Relaxed crystal structures

CsNaMoO4 (I-4), relaxed in r2SCAN:
{"group": "I-4", "cell": {"a": 6.261, "c": 7.962}, "sites": [["Cs", "2b", 0, 0, 0.5], ["Na", "2c", 0, 0.5, 0.25], ["Mo", "2a", 0, 0, 0], ["O", "8g", 0.1154, 0.1994, 0.1288]]}

Na2MoO4 (Fddd), relaxed in PBEsol:
{"group": "Fddd", "origin": 2, "cell": {"a": 6.409, "b": 12.687, "c": 10.378}, "sites": [["Na", "16g", 0.125, 0.125, 0.4438], ["Mo", "8a", 0.125, 0.125, 0.125], ["O", "32h", 0.9677, 0.0476, 0.2284]]}

K2MoO4 (Fddd), relaxed in PBEsol:
{"group": "Fddd", "origin": 2, "cell": {"a": 6.873, "b": 14.124, "c": 11.099}, "sites": [["K", "16g", 0.125, 0.125, 0.4436], ["Mo", "8a", 0.125, 0.125, 0.125], ["O", "32h", 0.9768, 0.0549, 0.2205]]}

KNaMoO4 (Fdd2), relaxed in PBEsol:
{"group": "Fdd2", "cell": {"a": 6.567, "b": 13.429, "c": 10.553}, "sites": [["K", "8a", 0, 0, 0.665], ["Na", "8a", 0, 0, 0.313], ["Mo", "8a", 0, 0, 0.0002], ["O", "16b", 1.1182, 0.9125, 0.1018], ["O", "16b", 0.8153, -0.0574, 0.9019]]}
